Relaxed structures from a DFT study of Re on Sn's site in SnO2 (P42/mnm)

They can include metastable forms, forms that only their symmetry keeps from distorting, and reference structures, such as a clean host or a free molecule. Many lattices were held, and may come from another functional. Learned potentials proposed many of the starting structures, and made any amorphous part.

A supercell with the defect (80 O, 1 Re and 39 Sn atoms, charge +3), relaxed in r2SCAN:
120
Lattice="9.5191 -4.7596 -6.4013 -4.7596 -9.5191 6.4013 -9.5191 4.7596 -6.4013" pbc="T T T"
O 0.94 -0.898 -11.202
O -1.494 -1.487 -9.798
O 1.424 -3.283 -9.618
O -3.303 1.408 -9.631
O -0.945 -3.792 -8.053
O -3.815 -0.968 -8.053
O -3.803 -5.637 -8.034
O 3.826 -3.856 -8.018
Sn -2.379 -2.379 -7.957
Sn 2.378 -2.371 -8.009
O 0.886 -0.94 -8.03
O -5.694 0.904 -7.987
Sn -4.686 -9.442 -6.389
O -3.269 -8.002 -6.404
O -1.441 -6.163 -6.418
O 3.336 -6.235 -6.385
Sn -4.763 -4.772 -6.405
Sn 0.013 -4.734 -6.394
Sn 4.725 -4.743 -6.417
O 6.216 -3.351 -6.372
O -3.307 -3.31 -6.407
O 1.459 -3.292 -6.406
O -6.218 -1.469 -6.406
O -1.453 -1.451 -6.405
Sn -4.774 -0.025 -6.394
O -3.32 1.404 -6.418
O -8.096 1.476 -6.385
O -5.668 -8.579 -4.801
O -0.912 -8.576 -4.801
O 3.82 -8.621 -4.801
Sn -7.137 -7.122 -4.801
Sn -2.33 -7.087 -4.801
Sn 2.361 -7.144 -4.801
Re 7.139 -7.14 -4.802
O 5.772 -5.788 -4.801
O -3.825 -5.673 -4.801
O 0.933 -5.669 -4.801
O 3.845 -3.868 -4.801
O -5.686 -3.849 -4.801
O -0.919 -3.812 -4.801
Sn -7.14 -2.397 -4.801
Sn -2.381 -2.381 -4.802
Sn 2.38 -2.363 -4.801
O -8.604 -0.891 -4.801
O -3.842 -0.947 -4.801
O 0.927 -0.91 -4.801
O -5.693 0.91 -4.801
Sn -7.121 2.385 -4.801
O 6.254 -8.032 -3.396
O -1.462 -10.971 -3.198
Sn 4.685 -9.598 -3.212
Sn 0.001 -9.519 -3.2
Sn -4.686 -9.442 -3.213
O 1.463 -8.067 -3.198
O -3.27 -8.002 -3.198
O -6.215 -6.231 -3.184
O -1.441 -6.163 -3.184
O 3.336 -6.235 -3.217
Sn -9.518 -4.76 -3.199
Sn -4.762 -4.772 -3.197
Sn 0.012 -4.734 -3.208
Sn 4.725 -4.744 -3.186
O -8.068 -3.293 -3.196
O -3.307 -3.309 -3.196
O 1.458 -3.291 -3.196
O -6.218 -1.469 -3.195
O -1.452 -1.45 -3.199
O -10.977 -1.407 -3.23
Sn -9.485 -0.016 -3.186
Sn -4.774 -0.025 -3.208
O -3.32 1.404 -3.184
Sn 2.346 -11.932 -1.588
O 0.916 -10.459 -1.598
O -5.716 -8.642 -1.633
O -0.916 -8.581 -1.597
O 3.872 -8.58 -1.629
Sn -7.173 -7.172 -1.612
Sn -2.347 -7.107 -1.589
Sn 2.381 -7.147 -1.608
O -8.603 -5.699 -1.603
O 0.932 -5.662 -1.615
O -3.803 -5.637 -1.567
O -10.436 -3.821 -1.603
O -5.647 -3.82 -1.572
Sn -7.138 -2.388 -1.593
Sn -2.378 -2.378 -1.646
Sn 2.377 -2.371 -1.593
Sn -11.866 -2.347 -1.612
O -8.587 -0.903 -1.585
O 0.886 -0.94 -1.572
O -0.945 -3.792 -1.549
O -3.815 -0.968 -1.549
O -1.45 -10.986 -0.005
O 3.305 -10.991 -0.017
Sn -4.757 -9.507 -0.004
Sn 0.001 -9.52 -0.002
O 1.451 -8.053 -0.005
O -3.306 -8.047 -0.016
O -6.251 -6.278 -0.002
O -10.982 -6.211 -0.003
O -1.457 -6.167 0.029
Sn -9.519 -4.76 -0.001
Sn -4.835 -4.84 0.012
Sn 0.034 -4.775 -0.014
O -8.057 -3.308 -0.002
O -3.265 -3.274 0.198
O -1.493 -1.487 0.195
O 0.925 -10.444 1.601
O -5.694 -8.605 1.6
O -0.925 -8.596 1.6
Sn -7.19 -7.194 1.601
Sn -2.382 -7.157 1.6
O -8.608 -5.704 1.601
O -3.853 -5.7 1.601
O -1.011 -3.732 1.601
O -1.451 -10.985 3.205
Sn -4.756 -9.507 3.204
O -3.305 -8.047 3.217
O -6.251 -6.278 3.203
O -5.716 -8.642 4.834
